Relaxed point defects in Ge2TeS (R3m)

Each is one defect in a periodic cell, named by the atoms that it adds and removes. Nearby atoms may have rearranged, and its site needn't be the most stable one. Unless it was free, the lattice is the bulk crystal's, which may come from another functional.

One S vacancy (Ge24S11Te12, charge +2), loosely relaxed in r2SCAN+rVV10:
47
Lattice="-7.9484 2.2945 -6.9506 -1.9871 -8.0307 -6.9506 -9.9354 1.1472 6.9506" pbc="T T T"
Ge -9.903 -3.451 -10.708
Te -9.912 -5.734 -9.171
Te -11.882 -2.3 -9.219
Te -5.951 -5.733 -9.054
Te -7.938 -2.278 -9.031
Ge -15.617 -4.763 -6.965
Ge -11.872 -4.642 -6.954
Ge -4.053 -4.696 -6.943
Ge -7.99 -4.611 -6.91
Ge -10.063 -1.225 -6.943
Ge -6.091 -1.164 -6.922
S -3.98 -6.957 -5.844
S -7.908 -6.835 -5.774
S -13.754 -3.438 -5.839
S -9.883 -3.422 -5.781
S -5.941 -3.416 -5.782
S -11.928 0.01 -5.788
S -8.039 0.041 -5.839
Ge -6.039 -5.754 -3.825
Ge -7.983 -2.365 -3.817
Ge -11.976 -2.348 -3.769
Ge -4.029 -2.33 -3.8
Ge -13.988 1.105 -3.794
Ge -5.96 1.174 -3.779
Ge -9.98 -5.766 -3.723
Ge -13.922 -5.729 -3.678
Ge -16.012 -2.359 -3.7
Ge -9.954 1.127 -3.746
Te -5.951 -1.109 -2.268
Te -11.89 -4.559 -2.154
Te -7.904 -4.57 -2.243
Te -13.955 -1.182 -2.248
Te -9.912 -1.205 -2.176
Te -15.856 2.301 -2.173
Te -11.97 2.336 -2.191
Te -1.96 -1.128 -2.117
Ge -0.217 -0.12 -0.068
Ge -6.023 -3.475 -0.01
Ge -9.996 -3.133 -0.031
Ge -4.095 -0.079 0.015
Ge -11.87 0.033 -0.019
Ge -7.959 0.061 0.006
S -7.876 -2.157 1.111
S -11.851 -2.118 1.093
S -13.686 1.177 1.13
S -9.832 1.221 1.169
Ge -9.925 -1.163 3.28

One S vacancy (Ge24S11Te12, charge -2), relaxed in r2SCAN+rVV10:
47
Lattice="-7.9484 2.2945 -6.9506 -1.9871 -8.0307 -6.9506 -9.9354 1.1472 6.9506" pbc="T T T"
Ge -9.847 -3.536 -10.855
Te -7.941 -2.236 -9.263
Te -9.981 -5.619 -9.096
Te -5.879 -5.633 -9.141
Ge -12.024 -4.55 -6.985
Ge -8.018 -4.569 -6.992
Ge -9.934 -1.124 -7.02
Ge -16.025 -4.656 -6.939
Ge -4.044 -4.47 -6.934
Ge -7.985 2.25 -6.879
S -9.863 -3.323 -5.866
S -7.912 -0.004 -5.858
S -7.871 -6.779 -5.815
S -3.99 -6.787 -5.805
S -13.858 -3.285 -5.843
S -5.923 -3.326 -5.847
S -11.783 0.134 -5.821
Ge -17.906 -3.921 -5.363
Ge -3.874 -2.308 -3.967
Ge -16.079 -2.394 -3.936
Ge -13.801 -5.689 -3.807
Ge -9.956 -5.674 -3.786
Ge -11.942 -2.267 -3.77
Ge -8.008 -2.254 -3.782
Ge -10.005 1.147 -3.804
Ge -13.981 1.155 -3.827
Ge -6.012 -5.652 -3.741
Ge -5.987 1.302 -3.494
Te -3.945 -4.478 -2.319
Te -1.956 -1.085 -2.3
Te -11.892 2.38 -2.266
Te -11.87 -4.51 -2.195
Te -7.968 -4.491 -2.151
Te -13.897 -1.094 -2.242
Te -9.924 -1.101 -2.216
Te -5.968 -1.082 -2.246
Ge -15.933 0.002 -0.077
Ge -12.072 -0.009 -0.064
Ge -5.941 -3.391 -0.033
Ge -7.832 -0.041 -0.044
Ge -3.944 0.072 -0.003
S -7.689 -2.106 1.116
S -13.948 1.166 1.074
S -9.906 1.378 1.145
S -12.144 -2.057 1.26
Ge -10.005 -1.123 3.071
Te -7.954 0.06 4.686

One S vacancy (Ge24S11Te12, charge -3, atomic moments summing to 0.6 μB), loosely relaxed in r2SCAN+rVV10:
47
Lattice="-7.9484 2.2945 -6.9506 -1.9871 -8.0307 -6.9506 -9.9354 1.1472 6.9506" pbc="T T T"
Ge -9.967 -5.728 -13.827
Ge -9.865 -3.52 -10.868
Te -7.936 -2.238 -9.271
Te -9.928 -5.65 -9.153
Te -5.911 -5.663 -9.181
Ge -12.008 -4.555 -6.971
Ge -8.027 -4.582 -7.01
Ge -6.009 -1.151 -6.998
Ge -9.938 -1.125 -6.998
Ge -16.024 -4.607 -6.945
Ge -4.044 -4.487 -6.947
S -9.841 -3.33 -5.854
S -5.915 -3.349 -5.856
S -7.88 -6.766 -5.826
S -3.968 -6.78 -5.816
S -13.822 -3.322 -5.828
S -7.895 0.016 -5.82
S -11.764 0.092 -5.83
Ge -17.884 -3.619 -5.539
Ge -16.101 -2.386 -3.975
Ge -3.929 -2.295 -3.909
Ge -13.837 -5.687 -3.813
Ge -9.967 -5.7 -3.8
Ge -11.958 -2.278 -3.774
Ge -13.984 1.147 -3.818
Ge -9.986 1.14 -3.797
Ge -5.995 1.356 -3.785
Ge -6.001 -5.67 -3.73
Ge -7.955 -2.257 -3.728
Te -3.925 -4.502 -2.272
Te -1.96 -1.091 -2.277
Te -11.863 -4.522 -2.185
Te -13.893 -1.098 -2.224
Te -9.914 -1.121 -2.19
Te -5.944 -1.076 -2.175
Te -15.893 2.344 -2.25
Te -11.879 2.366 -2.228
Te -7.975 -4.531 -2.115
Ge -5.963 -3.351 -0.032
Ge -7.876 -0.057 -0.017
Ge -12.104 -0.045 -0.025
Ge -4.001 0.061 -0.032
S -13.964 1.141 1.1
S -7.709 -2.114 1.189
S -9.842 1.328 1.165
S -12.142 -2.078 1.285
Ge -10.027 -1.128 3.055

One Te vacancy (Ge24S12Te11, charge +2), relaxed in r2SCAN+rVV10:
47
Lattice="-7.9484 2.2945 -6.9506 -1.9871 -8.0307 -6.9506 -9.9354 1.1472 6.9506" pbc="T T T"
Ge -9.977 -3.567 -10.874
Te -11.876 -2.29 -9.288
Te -6.005 -5.753 -9.223
Te -7.977 -2.332 -9.222
Ge -4.15 -4.717 -6.967
Ge -11.797 -4.305 -6.991
Ge -6.173 -1.205 -6.988
Ge -16.225 -4.71 -6.932
Ge -8.055 -4.64 -6.941
Ge -9.934 -1.146 -6.914
S -4.064 -6.863 -5.863
S -6.168 -3.55 -5.889
S -18.08 -3.548 -5.921
S -7.994 -0.055 -5.891
S -7.78 -6.861 -5.753
S -13.577 -3.237 -5.788
S -9.855 -3.282 -5.726
S -11.585 0.201 -5.525
Ge -6.13 1.147 -3.865
Ge -13.994 -5.774 -3.816
Ge -15.868 -2.282 -3.765
Ge -11.974 -2.295 -3.783
Ge -4.012 -2.341 -3.847
Ge -13.931 1.114 -3.769
Ge -9.98 1.11 -3.825
Ge -5.996 -5.774 -3.69
Ge -9.854 -5.698 -3.667
Ge -8.002 -2.317 -3.666
Te -2.019 -1.167 -2.309
Te -5.917 -1.127 -2.322
Te -11.916 -4.609 -2.231
Te -13.923 -1.15 -2.216
Te -15.914 2.297 -2.206
Te -7.86 -4.542 -2.069
Te -9.952 -1.06 -2.088
Te -11.818 2.247 -2.113
Ge -0.209 -0.12 -0.116
Ge -7.648 -0.022 -0.063
Ge -10.174 -3.675 -0.003
Ge -5.872 -3.375 0.014
Ge -3.975 0.015 0.034
Ge -11.35 0.344 0.034
S -9.521 1.348 1.039
S -7.593 -2.09 1.177
S -11.932 -2.885 1.445
S -14.491 1.428 1.469
Ge -9.999 -1.208 3.141

One Te vacancy (Ge24S12Te11, charge -2), relaxed in r2SCAN+rVV10:
47
Lattice="-7.9484 2.2945 -6.9506 -1.9871 -8.0307 -6.9506 -9.9354 1.1472 6.9506" pbc="T T T"
Te -5.933 -5.649 -9.17
Te -11.828 -2.258 -9.159
Te -8.003 -2.346 -9.242
Ge -9.86 -6.106 -8.601
Ge -11.692 -4.677 -7.088
Ge -8.163 -4.714 -7.078
Ge -13.573 -1.258 -7.096
Ge -6.124 -1.191 -7.097
Ge -16.093 -4.598 -7.038
Ge -9.937 -1.096 -6.986
S -3.898 -6.708 -5.862
S -17.913 -3.316 -5.914
S -7.878 0.102 -5.89
S -7.706 -6.746 -5.781
S -13.618 -3.252 -5.768
S -9.858 -3.348 -5.823
S -5.771 -3.304 -5.8
S -11.725 0.095 -5.835
Ge -12.067 -2.312 -3.987
Ge -14.014 -5.772 -3.816
Ge -9.914 -5.682 -3.808
Ge -5.977 -5.684 -3.821
Ge -15.995 -2.263 -3.806
Ge -4.043 -2.346 -3.847
Ge -7.963 -2.213 -3.775
Ge -13.913 1.215 -3.824
Ge -9.732 1.343 -3.458
Ge -6.207 1.322 -3.519
Te -11.904 -4.517 -2.318
Te -13.894 -1.081 -2.282
Te -5.912 -1.056 -2.271
Te -7.896 -4.474 -2.245
Te -9.96 -1.055 -2.201
Te -1.963 -1.097 -2.235
Te -15.87 2.368 -2.232
Te -11.889 2.404 -2.167
Ge -10.068 -3.447 -0.102
Ge -12.145 0.015 -0.089
Ge -8.391 -0.02 -0.087
Ge -0.106 0.026 -0.062
Ge -13.946 -3.372 -0.032
Ge -3.918 0.118 0.011
S -13.939 1.272 1.022
S -11.847 -2.252 1.066
S -7.969 -1.923 1.08
S -9.952 1.212 1.154
Ge -10.017 -1.241 3.109

One Te vacancy (Ge24S12Te11, charge +3, atomic moments summing to 0.7 μB), relaxed in r2SCAN+rVV10:
47
Lattice="-7.9484 2.2945 -6.9506 -1.9871 -8.0307 -6.9506 -9.9354 1.1472 6.9506" pbc="T T T"
Ge -9.961 -3.556 -10.896
Te -6.005 -5.736 -9.213
Te -7.975 -2.331 -9.216
Ge -4.128 -4.716 -6.958
Ge -11.814 -4.305 -6.986
Ge -6.17 -1.211 -6.978
Ge -16.208 -4.696 -6.927
Ge -8.028 -4.636 -6.924
Ge -13.854 -1.104 -6.934
Ge -9.935 -1.134 -6.896
S -18.074 -3.536 -5.915
S -6.152 -3.545 -5.862
S -7.991 -0.048 -5.864
S -4.045 -6.867 -5.844
S -13.623 -3.267 -5.798
S -7.794 -6.884 -5.739
S -9.877 -3.279 -5.721
S -11.614 0.196 -5.519
Ge -4.003 -2.334 -3.861
Ge -6.095 1.154 -3.893
Ge -13.969 -5.751 -3.772
Ge -11.973 -2.308 -3.79
Ge -13.935 1.114 -3.767
Ge -10.029 1.096 -3.838
Ge -5.984 -5.758 -3.7
Ge -9.873 -5.709 -3.674
Ge -15.857 -2.268 -3.742
Ge -7.976 -2.304 -3.683
Te -3.912 -4.59 -2.354
Te -2.03 -1.171 -2.311
Te -5.904 -1.112 -2.331
Te -11.906 -4.601 -2.213
Te -13.906 -1.145 -2.204
Te -15.905 2.304 -2.192
Te -7.864 -4.537 -2.108
Te -9.943 -1.086 -2.115
Te -11.861 2.275 -2.133
Ge -0.193 -0.121 -0.097
Ge -7.671 -0.048 -0.052
Ge -10.153 -3.653 0.005
Ge -11.376 0.31 -0.036
Ge -3.967 0.014 0.05
S -9.579 1.307 1.011
S -7.659 -2.121 1.163
S -11.913 -2.853 1.433
S -14.448 1.424 1.446
Ge -9.965 -1.196 3.179

One Te vacancy (Ge24S12Te11, charge -1, atomic moments summing to 0.6 μB), relaxed in r2SCAN+rVV10:
47
Lattice="-7.9484 2.2945 -6.9506 -1.9871 -8.0307 -6.9506 -9.9354 1.1472 6.9506" pbc="T T T"
Ge -8.2 -6.369 -10.993
Ge -10.171 -4.948 -10.169
Te -6.113 -5.655 -9.261
Te -8.053 -2.324 -9.258
Te -11.896 -2.285 -9.075
Ge -6.241 -1.281 -7.204
Ge -13.645 -1.218 -7.153
Ge -15.855 -4.763 -7.054
Ge -11.776 -4.602 -6.954
Ge -9.952 -1.155 -6.969
Ge -7.903 -4.689 -6.943
Ge -3.863 -4.64 -6.806
S -7.893 0.029 -5.972
S -6.011 -3.497 -5.938
S -11.863 -0.017 -5.853
S -17.642 -3.666 -5.846
S -13.508 -3.478 -5.833
S -7.787 -6.846 -5.738
S -9.783 -3.235 -5.693
S -3.295 -6.799 -5.416
Ge -11.955 -2.366 -3.871
Ge -14.006 -5.757 -3.799
Ge -9.972 -5.733 -3.765
Ge -5.992 -5.692 -3.79
Ge -15.952 -2.214 -3.751
Ge -13.879 1.108 -3.792
Ge -7.976 -2.249 -3.731
Ge -9.87 1.229 -3.721
Ge -4.084 -2.223 -3.551
Te -11.937 -4.574 -2.251
Te -7.95 -4.546 -2.266
Te -15.827 2.295 -2.254
Te -11.87 2.31 -2.291
Te -13.864 -1.167 -2.216
Te -1.983 -1.08 -2.183
Te -9.907 -1.117 -2.14
Te -5.97 -1.005 -1.983
Ge -10.074 -3.109 0.023
Ge -4.15 -0.1 -0.015
Ge -12.089 0.114 -0.023
Ge -8.22 0.072 0.021
Ge -17.793 3.415 -0.044
S -13.896 1.216 1.099
S -11.988 -2.116 1.158
S -8.223 -1.954 1.197
S -10.056 1.219 1.247
Ge -9.983 -1.155 3.151

One Ge vacancy (Ge23S12Te12, charge -2), loosely relaxed in r2SCAN+rVV10:
47
Lattice="-7.9484 2.2945 -6.9506 -1.9871 -8.0307 -6.9506 -9.9354 1.1472 6.9506" pbc="T T T"
Ge -10.007 -3.479 -10.786
Te -9.913 -5.728 -9.202
Te -5.937 -5.73 -9.171
Te -11.877 -2.269 -9.179
Te -7.924 -2.293 -9.182
Ge -11.956 -4.638 -6.991
Ge -8.017 -4.627 -6.953
Ge -4.095 -4.647 -6.895
Ge -15.958 -4.543 -6.92
Ge -9.91 -1.182 -6.886
Ge -6.074 -1.226 -6.891
S -7.899 -6.83 -5.815
S -13.793 -3.402 -5.828
S -9.873 -3.41 -5.799
S -11.819 0.063 -5.802
S -4.163 -6.674 -5.655
S -6.03 -3.45 -5.747
S -17.677 -3.333 -5.714
S -7.868 -0.222 -5.637
Ge -7.952 -2.265 -3.856
Ge -13.926 -5.771 -3.757
Ge -5.942 -5.77 -3.823
Ge -11.955 -2.351 -3.766
Ge -15.962 -2.343 -3.826
Ge -13.956 1.135 -3.776
Ge -9.98 1.101 -3.797
Ge -6.027 1.082 -3.835
Ge -9.945 -5.742 -3.727
Ge -3.892 -2.259 -3.737
Te -11.901 -4.61 -2.162
Te -13.869 -1.125 -2.227
Te -9.908 -1.119 -2.221
Te -5.916 -1.132 -2.234
Te -15.897 2.308 -2.178
Te -11.878 2.299 -2.216
Te -7.93 -4.573 -2.128
Te -1.897 -1.101 -2.144
Ge -9.906 -3.543 0.024
Ge -6.003 -3.486 -0.029
Ge -12.012 -0.052 0.001
Ge -8.014 -0.036 -0.036
Ge -4.008 0.051 0.048
S -11.829 -2.264 1.142
S -7.866 -2.215 1.136
S -9.844 1.205 1.108
S -13.853 1.218 1.153
Ge -9.958 -1.163 3.182

One interstitial S atom (Ge24S13Te12, charge -2), loosely relaxed in r2SCAN+rVV10:
49
Lattice="-7.9484 2.2945 -6.9506 -1.9871 -8.0307 -6.9506 -9.9354 1.1472 6.9506" pbc="T T T"
S -11.423 -5.245 -12.105
Te -5.979 -5.544 -9.298
Te -7.987 -2.236 -9.167
Te -9.915 -5.677 -9.036
Ge -4.207 -6.548 -7.299
Ge -10.066 -1.119 -7.055
Ge -11.957 -4.442 -6.979
Ge -6.238 -1.321 -7.032
Ge -15.904 -4.611 -6.913
Ge -8.056 -4.504 -6.911
S -4.031 -4.554 -6.209
S -9.954 -3.324 -5.866
S -7.886 -0.038 -5.898
S -7.96 -6.771 -5.757
S -11.948 0.113 -5.828
S -17.644 -3.583 -5.659
S -13.698 -3.242 -5.664
S -6.552 -3.158 -5.481
Ge -2.455 -5.36 -4.657
Ge -13.99 -5.626 -3.932
Ge -9.936 -5.75 -3.76
Ge -5.986 -5.671 -3.787
Ge -8.067 -2.269 -3.794
Ge -11.931 -2.246 -3.826
Ge -4.018 -2.197 -3.779
Ge -15.915 -2.082 -3.847
Ge -5.993 1.247 -3.777
Ge -13.88 1.154 -3.737
Ge -9.881 1.044 -3.506
Te -11.814 -4.47 -2.278
Te -3.899 -4.529 -2.33
Te -1.971 -1.05 -2.297
Te -7.896 -4.494 -2.225
Te -13.837 -1.115 -2.228
Te -11.852 2.37 -2.221
Te -5.965 -1.066 -2.144
Te -15.707 2.388 -2.048
Te -9.916 -1.213 -1.772
Ge -8.082 0.239 -0.111
Ge -6.025 -3.388 -0.001
Ge -4.399 -0.087 0.002
Ge -11.835 0.19 0.047
Ge -17.605 3.305 0.133
Ge -9.955 -3.181 0.203
S -7.817 -2.295 1.221
S -9.88 1.446 1.169
S -13.689 1.396 1.308
S -11.473 -1.754 1.473
Ge -9.878 -1.067 3.217

One interstitial S atom (Ge24S13Te12, charge -1, atomic moments summing to 0.7 μB), loosely relaxed in r2SCAN+rVV10:
49
Lattice="-7.9484 2.2945 -6.9506 -1.9871 -8.0307 -6.9506 -9.9354 1.1472 6.9506" pbc="T T T"
S -11.28 -5.221 -12.154
Te -6.002 -5.536 -9.282
Te -7.995 -2.251 -9.19
Te -9.94 -5.703 -9.041
Ge -4.281 -6.602 -7.275
Ge -10.059 -1.07 -7.05
Ge -15.844 -4.634 -6.955
Ge -11.948 -4.419 -6.97
Ge -6.263 -1.365 -7.034
Ge -8.134 -4.484 -6.893
S -4.18 -4.588 -6.194
S -10.028 -3.302 -5.854
S -7.875 -0.071 -5.895
S -11.883 0.095 -5.78
S -8.032 -6.761 -5.729
S -17.579 -3.669 -5.684
S -13.748 -3.288 -5.673
S -6.666 -3.165 -5.458
Ge -2.439 -5.253 -4.751
Ge -14.002 -5.614 -3.895
Ge -5.973 -5.602 -3.837
Ge -11.969 -2.281 -3.776
Ge -3.99 -2.187 -3.777
Ge -15.885 -2.068 -3.827
Ge -13.857 1.145 -3.781
Ge -6.006 1.255 -3.758
Ge -9.967 -5.741 -3.742
Ge -7.962 -2.259 -3.587
Ge -9.866 1.056 -3.594
Te -3.853 -4.544 -2.381
Te -1.947 -1.059 -2.298
Te -11.846 2.382 -2.316
Te -11.858 -4.515 -2.221
Te -13.838 -1.086 -2.2
Te -7.877 -4.538 -2.141
Te -5.893 -1.042 -2.065
Te -15.705 2.346 -2.127
Te -9.957 -1.214 -1.845
Ge -8.064 0.263 -0.091
Ge -6.065 -3.4 0
Ge -11.793 0.293 0.026
Ge -4.423 -0.09 0.117
Ge -17.524 3.269 0.111
Ge -9.969 -3.172 0.168
S -7.837 -2.299 1.209
S -9.828 1.469 1.221
S -13.608 1.356 1.27
S -11.527 -1.691 1.367
Ge -9.887 -1.079 3.186

One interstitial Te atom (Ge24S12Te13, charge -2), loosely relaxed in r2SCAN+rVV10:
49
Lattice="-7.9484 2.2945 -6.9506 -1.9871 -8.0307 -6.9506 -9.9354 1.1472 6.9506" pbc="T T T"
S -11.992 -5.095 -11.692
Te -5.978 -5.623 -9.273
Te -11.94 -2.237 -9.172
Te -7.953 -2.212 -9.148
Te -9.877 -5.676 -9.047
Ge -4.002 -7.06 -7.078
Ge -19.411 -4.509 -7.101
Ge -10.097 -1.129 -7.134
Ge -11.922 -4.534 -6.994
Ge -6.252 -1.011 -7.035
Ge -15.923 -4.564 -6.891
Ge -8.05 -4.388 -6.945
Te -4.334 -4.594 -6.19
S -7.918 0.352 -6.02
S -9.992 -3.283 -5.898
S -11.958 0.098 -5.907
S -7.873 -6.713 -5.786
S -13.68 -3.221 -5.667
S -17.777 -3.541 -5.578
S -6.644 -2.76 -5.481
Ge -2.414 -5.546 -4.29
Ge -5.854 -5.865 -3.964
Ge -5.886 1.302 -4.002
Ge -13.99 -5.633 -3.937
Ge -12.014 -2.24 -3.9
Ge -9.871 -5.614 -3.807
Ge -4.021 -2.288 -3.826
Ge -15.899 -2.162 -3.752
Ge -8.159 -2.119 -3.717
Ge -13.819 1.138 -3.705
Ge -9.869 0.939 -3.423
Te -1.908 -1.116 -2.473
Te -11.871 -4.468 -2.369
Te -7.885 -4.376 -2.296
Te -13.872 -1.116 -2.199
Te -5.907 -1.033 -2.236
Te -15.713 2.502 -2.159
Te -11.87 2.201 -1.97
Te -10.011 -1.197 -1.591
Ge -6.006 -3.356 -0.054
Ge -4.408 -0.075 -0.05
Ge -8.022 0.21 -0.06
Ge -9.656 -3.344 0.066
Ge -11.779 0.006 0.175
S -7.718 -2.225 1.226
S -9.805 1.35 1.224
S -13.954 1.479 1.315
S -11.322 -2.145 1.449
Ge -9.811 -1.175 3.043

One interstitial Ge atom (Ge25S12Te12, charge +4), loosely relaxed in r2SCAN+rVV10:
49
Lattice="-7.9484 2.2945 -6.9506 -1.9871 -8.0307 -6.9506 -9.9354 1.1472 6.9506" pbc="T T T"
Ge -10.034 -3.517 -10.88
Te -9.973 -5.779 -9.353
Te -6.022 -5.735 -9.237
Te -11.921 -2.39 -9.216
Te -7.976 -2.356 -9.248
Ge -4.412 -4.848 -7.052
Ge -8.295 -4.832 -6.999
Ge -6.422 -1.438 -7.045
Ge -10.103 -1.198 -6.951
Ge -15.823 -4.54 -6.932
Ge -11.9 -4.539 -6.915
Ge -13.897 -1.149 -6.908
Ge -8.045 2.229 -6.915
S -6.403 -3.731 -6.056
S -4.07 -6.952 -5.877
S -8.076 -0.061 -5.89
S -7.974 -6.959 -5.804
S -9.97 -3.444 -5.814
S -13.699 -3.348 -5.767
S -11.891 0.031 -5.757
S -17.614 -3.324 -5.738
Ge -6.046 1.068 -3.913
Ge -6.084 -5.768 -3.788
Ge -8.025 -2.388 -3.775
Ge -15.898 -2.305 -3.802
Ge -10.085 1.042 -3.833
Ge -13.886 -5.719 -3.718
Ge -11.952 -2.388 -3.68
Ge -13.99 1.154 -3.669
Ge -10.01 -5.769 -3.49
Ge -3.984 -2.313 -3.418
Te -11.902 2.337 -2.256
Te -9.88 -1.165 -2.246
Te -13.861 -1.126 -2.194
Te -6.012 -1.124 -2.227
Te -1.911 -1.118 -2.187
Te -7.903 -4.562 -2.124
Te -11.887 -4.524 -1.957
Te -15.835 2.292 -1.987
Ge -9.828 -3.463 0.035
Ge -7.889 -0.066 0.026
Ge -4.1 -0.129 -0.01
Ge -11.455 0.26 -0.003
Ge -13.836 -1.13 1.003
S -7.759 -2.177 1.216
S -9.629 1.287 1.241
S -11.448 -1.878 1.264
S -13.336 1.355 1.28
Ge -9.902 -1.152 3.224

One interstitial Ge atom (Ge25S12Te12, charge +2), relaxed in r2SCAN+rVV10:
49
Lattice="-7.9484 2.2945 -6.9506 -1.9871 -8.0307 -6.9506 -9.9354 1.1472 6.9506" pbc="T T T"
Ge -10.008 -3.548 -10.781
Te -10.031 -5.71 -9.169
Te -7.983 -2.368 -9.197
Te -11.903 -2.312 -9.222
Te -5.969 -5.724 -9.118
Ge -8.231 -4.723 -6.981
Ge -4.308 -4.715 -6.982
Ge -15.95 -4.454 -6.972
Ge -6.391 -1.446 -6.996
Ge -10.054 -1.222 -6.976
Ge -11.983 -4.653 -6.949
S -4.041 -6.863 -5.873
S -6.336 -3.631 -5.874
S -7.921 -6.894 -5.792
S -10.003 -3.408 -5.791
S -17.834 -3.32 -5.8
S -13.765 -3.29 -5.823
S -11.855 0.041 -5.828
S -7.942 -0.007 -5.846
Ge -7.993 -2.414 -3.857
Ge -6.022 -5.866 -3.77
Ge -11.977 -2.394 -3.824
Ge -15.912 -2.345 -3.773
Ge -10.02 1.116 -3.768
Ge -6.066 1.118 -3.844
Ge -13.993 1.159 -3.76
Ge -10.009 -5.785 -3.656
Ge -13.897 -5.677 -3.721
Ge -3.936 -2.271 -3.581
Te -7.895 -4.585 -2.29
Te -9.926 -1.156 -2.261
Te -13.887 -1.139 -2.328
Te -5.968 -1.128 -2.299
Te -1.894 -1.107 -2.219
Te -11.922 2.25 -2.181
Te -11.87 -4.517 -2.065
Te -15.843 2.312 -2.068
Ge -9.764 -3.504 -0.031
Ge -5.912 -3.421 -0.023
Ge -11.367 -0.291 0.042
Ge -4.037 -0.066 -0.04
Ge -7.842 -0.037 0.008
Ge -0.057 -0.023 -0.001
Ge -13.83 -0.43 0.828
S -7.713 -2.178 1.169
S -9.737 1.092 1.194
S -11.36 -2.328 1.251
S -13.921 1.789 1.552
Ge -9.874 -1.202 3.18

One interstitial Ge atom (Ge25S12Te12, charge +1, atomic moments summing to 0.6 μB), relaxed in r2SCAN+rVV10:
49
Lattice="-7.9484 2.2945 -6.9506 -1.9871 -8.0307 -6.9506 -9.9354 1.1472 6.9506" pbc="T T T"
Ge -9.988 -3.521 -10.789
Te -10.046 -5.692 -9.165
Te -7.983 -2.372 -9.222
Te -11.908 -2.318 -9.22
Te -5.964 -5.72 -9.099
Ge -8.182 -4.755 -6.978
Ge -4.287 -4.741 -6.986
Ge -15.971 -4.421 -7.004
Ge -6.3 -1.459 -6.964
Ge -10.022 -1.208 -6.963
Ge -11.978 -4.657 -6.943
S -4.033 -6.905 -5.874
S -6.269 -3.693 -5.871
S -7.905 -6.943 -5.807
S -9.974 -3.398 -5.801
S -17.873 -3.326 -5.823
S -13.772 -3.283 -5.845
S -11.859 0.02 -5.828
S -7.9 -0.008 -5.806
Ge -8.008 -2.378 -3.906
Ge -6.011 -5.854 -3.822
Ge -11.951 -2.388 -3.801
Ge -15.905 -2.343 -3.777
Ge -10.011 1.121 -3.781
Ge -6.094 1.136 -3.827
Ge -9.99 -5.812 -3.673
Ge -13.895 -5.67 -3.718
Ge -13.978 1.134 -3.742
Ge -3.949 -2.249 -3.519
Te -7.877 -4.578 -2.334
Te -13.883 -1.16 -2.294
Te -9.892 -1.171 -2.293
Te -5.994 -1.112 -2.273
Te -1.881 -1.103 -2.22
Te -11.919 2.261 -2.186
Te -11.843 -4.548 -2.084
Te -15.853 2.271 -2.085
Ge -9.793 -3.495 -0.059
Ge -4.033 -0.1 -0.05
Ge -5.932 -3.423 -0.027
Ge -11.478 -0.282 0.019
Ge -7.892 -0.044 0.023
Ge -0.056 -0.024 0.008
Ge -13.855 -0.323 0.981
S -11.415 -2.347 1.203
S -7.749 -2.186 1.179
S -9.786 1.114 1.2
S -13.934 1.895 1.594
Ge -9.882 -1.219 3.145

S in place of one Ge atom (Ge23S13Te12, charge +2), relaxed in r2SCAN+rVV10:
48
Lattice="-7.9484 2.2945 -6.9506 -1.9871 -8.0307 -6.9506 -9.9354 1.1472 6.9506" pbc="T T T"
Ge -9.966 -3.471 -10.697
Te -5.91 -5.723 -9.16
Te -11.901 -2.259 -9.162
Te -7.914 -2.264 -9.16
Te -9.932 -5.736 -9.14
Ge -11.993 -4.679 -6.999
Ge -8.048 -4.637 -6.985
Ge -15.999 -4.602 -6.944
Ge -9.931 -1.229 -6.931
Ge -7.95 2.288 -6.909
S -13.966 -3.457 -5.924
S -5.777 -3.341 -5.928
S -7.912 -6.831 -5.821
S -3.9 -6.748 -5.803
S -9.851 -3.416 -5.828
S -7.782 0.029 -5.825
S -17.848 -3.425 -5.734
S -11.821 0.063 -5.724
Ge -11.919 -2.299 -3.851
Ge -13.918 1.127 -3.86
Ge -13.981 -5.808 -3.804
Ge -15.926 -2.322 -3.77
Ge -4.002 -2.309 -3.76
Ge -9.989 1.107 -3.836
Ge -6.022 -5.74 -3.728
Ge -7.965 -2.37 -3.739
Ge -5.992 1.122 -3.729
S -10.129 -5.849 -3.218
Te -13.857 -1.119 -2.331
Te -9.927 -1.148 -2.267
Te -5.923 -1.143 -2.189
Te -1.977 -1.146 -2.221
Te -11.897 2.293 -2.25
Te -11.934 -4.569 -2.102
Te -15.926 2.246 -2.132
Te -7.784 -4.501 -1.998
Ge -13.894 -3.473 -0.011
Ge -9.967 -3.52 0.035
Ge -6.03 -3.491 -0.01
Ge -15.875 0.033 -0.006
Ge -11.906 0.016 -0.02
Ge -7.995 0 -0.014
Ge -4.052 0.01 0.026
S -11.786 -2.253 1.149
S -7.911 -2.28 1.095
S -9.955 1.154 1.079
S -13.812 1.261 1.165
Ge -10.049 -1.199 3.125

S in place of one Ge atom (Ge23S13Te12, charge +1, atomic moments summing to 0.7 μB), relaxed in r2SCAN+rVV10:
48
Lattice="-7.9484 2.2945 -6.9506 -1.9871 -8.0307 -6.9506 -9.9354 1.1472 6.9506" pbc="T T T"
Ge -9.959 -3.467 -10.687
Te -5.902 -5.712 -9.152
Te -7.895 -2.268 -9.153
Te -9.912 -5.731 -9.136
Te -11.87 -2.265 -9.119
Ge -12.013 -4.676 -7.006
Ge -8.077 -4.657 -6.98
Ge -15.976 -4.606 -6.935
Ge -9.951 -1.236 -6.933
Ge -7.962 2.29 -6.91
S -13.864 -3.443 -5.856
S -5.745 -3.316 -5.922
S -7.916 -6.832 -5.812
S -3.879 -6.744 -5.803
S -17.842 -3.405 -5.773
S -9.863 -3.43 -5.82
S -7.764 0.047 -5.823
S -11.762 0.088 -5.725
Ge -11.93 -2.328 -3.874
Ge -13.951 1.141 -3.869
Ge -13.993 -5.803 -3.803
Ge -15.931 -2.329 -3.781
Ge -10.004 1.104 -3.832
Ge -6.02 -5.715 -3.71
Ge -7.953 -2.371 -3.717
Ge -3.999 -2.317 -3.742
Ge -5.986 1.126 -3.734
S -10.258 -5.92 -3.306
Te -13.847 -1.121 -2.355
Te -9.917 -1.146 -2.256
Te -5.914 -1.121 -2.168
Te -1.968 -1.138 -2.206
Te -11.909 2.308 -2.25
Te -11.944 -4.577 -2.129
Te -15.912 2.241 -2.123
Te -7.791 -4.507 -2.005
Ge -13.896 -3.463 -0.011
Ge -9.972 -3.502 0.023
Ge -6.048 -3.502 -0.026
Ge -15.881 0.036 -0.01
Ge -11.933 -0.013 -0.029
Ge -8.019 -0.029 -0.039
Ge -4.054 0.009 0.026
S -9.986 1.129 1.02
S -7.899 -2.235 1.116
S -11.793 -2.235 1.17
S -13.804 1.234 1.172
Ge -10.038 -1.202 3.146
